Relaxed structures: Fm-3m Rh(110) on C2/m AlNbO4(110)

4 cells of Rh(110) on 1 of AlNbO4(110), with [1-11] along [1-10]; the film is strained by +0.6% and −4.3% in the plane and +1.1% along its normal. The learned potential PET-MAD placed the film on the substrate, for up to three pairs of terminations. DFT then relaxed up to 6 Å on each side of the interface, with the rest of the substrate held and the rest of the film rigid, and the same atoms of each slab alone.

The interface (Al12Nb12O48Rh36), relaxed in r2SCAN+rVV10:
108
Lattice="6.338 0 0 1.8918 6.1866 0 0 0 46.08" pbc="T T F"
O 3.994 6.161 6.811
O 3.838 2.087 7.166
O 5.892 4.483 7.283
Al 3.798 0.165 7.455
O 5.606 0.463 7.569
Nb 5.616 2.739 7.733
O 1.046 2.178 8.182
Nb 2.882 6.098 8.265
O 2.7 4.307 8.519
Al 2.753 2.523 8.755
O 2.998 0.585 9.052
O 4.809 2.817 9.381
O 0.851 0.338 10.314
O 2.631 2.526 10.659
Al 2.703 0.57 10.91
O 4.781 4.952 11.165
Nb 4.639 3.178 11.3
O 4.465 0.881 11.442
O 6.318 2.6 11.822
Nb 6.158 0.302 11.991
O 1.577 4.705 12.119
Al 1.725 2.892 12.338
O 1.836 0.944 12.558
O 3.573 3.113 12.892
O 6.104 0.693 13.912
O 1.504 2.862 14.246
Al 1.615 0.914 14.466
O 3.654 5.287 14.685
Nb 3.519 3.504 14.813
O 3.36 1.206 14.982
O 5.206 2.94 15.392
Nb 5.046 0.642 15.561
O 6.803 5.045 15.689
Al 6.951 3.232 15.908
O 0.724 1.284 16.128
O 2.461 3.453 16.463
O 4.992 1.033 17.482
O 6.729 3.202 17.816
Al 0.502 1.254 18.036
O 2.542 5.627 18.255
Nb 2.407 3.844 18.383
O 2.247 1.546 18.552
O 4.093 3.28 18.962
Nb 3.934 0.982 19.131
O 5.691 5.386 19.259
Al 5.838 3.572 19.478
O 5.949 1.624 19.698
O 1.349 3.794 20.033
O 3.88 1.373 21.052
O 5.617 3.542 21.387
Al 5.728 1.595 21.607
O 7.768 5.967 21.825
Nb 1.295 4.184 21.953
O 1.128 1.895 22.128
O 2.987 3.617 22.517
Nb 2.806 1.335 22.729
O 4.583 5.734 22.805
Al 4.737 3.929 23.002
O 4.845 1.959 23.265
O 6.605 4.143 23.624
O 2.722 1.697 24.648
O 4.502 3.905 24.863
Al 4.662 1.917 25.114
O 4.781 0.131 25.412
Nb 6.508 4.531 25.557
O 6.414 2.259 25.725
O 1.893 4.031 26.325
Al 3.693 4.283 26.444
O 3.547 6.097 26.449
Nb 1.771 1.784 26.46
O 3.727 2.385 26.727
O 5.386 4.419 27.095
Rh 1.755 0.16 28.569
Rh 1.678 4.717 28.622
Rh 3.903 1.663 28.65
Rh 5.957 3.215 28.686
Rh 6.01 0.897 29.896
Rh 1.75 2.434 29.899
Rh 5.842 5.536 29.927
Rh 3.804 3.965 29.951
Rh 1.814 0.111 31.202
Rh 1.66 4.748 31.223
Rh 3.882 1.639 31.253
Rh 5.937 3.207 31.274
Rh 6.028 0.877 32.628
Rh 1.745 2.422 32.632
Rh 3.791 3.98 32.643
Rh 5.853 5.528 32.632
Rh 1.825 0.107 33.978
Rh 3.882 1.654 33.978
Rh 5.939 3.2 33.978
Rh 1.659 4.747 33.978
Rh 6.022 0.88 35.283
Rh 1.742 2.426 35.283
Rh 3.799 3.973 35.283
Rh 5.856 5.52 35.283
Rh 1.825 0.107 36.657
Rh 3.882 1.654 36.657
Rh 5.94 3.201 36.657
Rh 1.659 4.747 36.657
Rh 6.022 0.879 38.027
Rh 1.742 2.425 38.027
Rh 3.799 3.972 38.027
Rh 5.857 5.519 38.027
Rh 1.826 0.103 39.256
Rh 3.884 1.65 39.256
Rh 5.941 3.196 39.256
Rh 1.661 4.743 39.256

The strained slab of Fm-3m Rh(110) alone (Rh36), relaxed in r2SCAN+rVV10:
36
Lattice="6.338 0 0 1.8918 6.1866 0 0 0 24" pbc="T T F"
Rh 1.849 0.098 6.71
Rh 3.907 1.644 6.71
Rh 5.964 3.191 6.71
Rh 1.684 4.737 6.71
Rh 6.045 0.873 7.942
Rh 1.764 2.42 7.942
Rh 3.822 3.966 7.942
Rh 5.879 5.513 7.942
Rh 1.848 0.101 9.307
Rh 3.905 1.648 9.307
Rh 5.963 3.194 9.307
Rh 1.682 4.741 9.307
Rh 6.045 0.874 10.68
Rh 1.764 2.421 10.68
Rh 3.822 3.968 10.68
Rh 5.879 5.514 10.68
Rh 1.847 0.101 12.012
Rh 3.905 1.648 12.012
Rh 5.962 3.195 12.012
Rh 1.682 4.741 12.012
Rh 6.045 0.874 13.316
Rh 1.764 2.421 13.316
Rh 3.822 3.968 13.316
Rh 5.879 5.514 13.316
Rh 1.848 0.102 14.691
Rh 3.905 1.648 14.691
Rh 5.963 3.195 14.691
Rh 1.682 4.742 14.691
Rh 6.045 0.873 16.061
Rh 1.765 2.42 16.061
Rh 3.822 3.966 16.061
Rh 5.879 5.513 16.061
Rh 1.849 0.097 17.29
Rh 3.907 1.644 17.29
Rh 5.964 3.191 17.29
Rh 1.683 4.737 17.29
